Relaxed crystal structures

PaZn3 (P63/mmc), relaxed in r2SCAN:
{"group": "P6_3/mmc", "cell": {"a": 6.325, "c": 4.235}, "sites": [["Pa", "2c", "1/3", "2/3", 0.25], ["Zn", "6h", 0.8559, 0.7118, 0.25]]}

TiZn2 (P63/mmc), relaxed in r2SCAN:
{"group": "P6_3/mmc", "cell": {"a": 5.022, "c": 8.108}, "sites": [["Ti", "4f", "1/3", "2/3", 0.0654], ["Zn", "2a", 0, 0, 0], ["Zn", "6h", 0.8287, 0.6574, 0.25]]}

TiZn2 (P63/mmc), relaxed in PBEsol:
{"group": "P6_3/mmc", "cell": {"a": 4.995, "c": 8.012}, "sites": [["Ti", "4f", "1/3", "2/3", 0.0675], ["Zn", "2a", 0, 0, 0], ["Zn", "6h", 0.8282, 0.6564, 0.25]]}

GdZnGe (P63/mmc), relaxed in r2SCAN:
{"group": "P6_3/mmc", "cell": {"a": 4.216, "c": 16.045}, "sites": [["Gd", "2a", 0, 0, 0], ["Gd", "2b", 0, 0, 0.25], ["Zn", "4f", "1/3", "2/3", 0.1459], ["Ge", "4f", "1/3", "2/3", 0.6149]]}

EuZnSi (P63/mmc), relaxed in r2SCAN:
{"group": "P6_3/mmc", "cell": {"a": 4.208, "c": 8.608}, "sites": [["Eu", "2a", 0, 0, 0], ["Zn", "2c", "1/3", "2/3", 0.25], ["Si", "2d", "1/3", "2/3", 0.75]]}

EuZnGe (P63/mmc), relaxed in r2SCAN:
{"group": "P6_3/mmc", "cell": {"a": 4.279, "c": 8.6}, "sites": [["Eu", "2a", 0, 0, 0], ["Zn", "2c", "1/3", "2/3", 0.25], ["Ge", "2d", "1/3", "2/3", 0.75]]}

Eu2ZnGe3 (P63/mmc), relaxed in r2SCAN:
{"group": "P6_3/mmc", "cell": {"a": 4.244, "c": 17.764}, "sites": [["Eu", "4e", 0, 0, 0.1293], ["Zn", "2c", "1/3", "2/3", 0.25], ["Ge", "2d", "1/3", "2/3", 0.75], ["Ge", "4f", "1/3", "2/3", 0.024]]}

HfZn2 (P63/mmc), relaxed in r2SCAN:
{"group": "P6_3/mmc", "cell": {"a": 5.163, "c": 16.761}, "sites": [["Hf", "4e", 0, 0, 0.0921], ["Hf", "4f", "1/3", "2/3", 0.1562], ["Zn", "4f", "1/3", "2/3", 0.627], ["Zn", "6g", 0.5, 0, 0], ["Zn", "6h", 0.8384, 0.6768, 0.25]]}

CeNi2Zn (P63/mmc), relaxed in r2SCAN:
{"group": "P6_3/mmc", "cell": {"a": 5.147, "c": 16.073}, "sites": [["Ce", "2c", "1/3", "2/3", 0.25], ["Ce", "4f", "1/3", "2/3", 0.0482], ["Ni", "12k", 0.168, 0.336, 0.6255], ["Zn", "2a", 0, 0, 0], ["Zn", "2b", 0, 0, 0.25], ["Zn", "2d", "1/3", "2/3", 0.75]]}

TiZn2 (P63/mmc), no spin, relaxed in r2SCAN:
{"group": "P6_3/mmc", "cell": {"a": 5.009, "c": 8.085}, "sites": [["Ti", "4f", "1/3", "2/3", 0.0666], ["Zn", "2a", 0, 0, 0], ["Zn", "6h", 0.828, 0.656, 0.25]]}
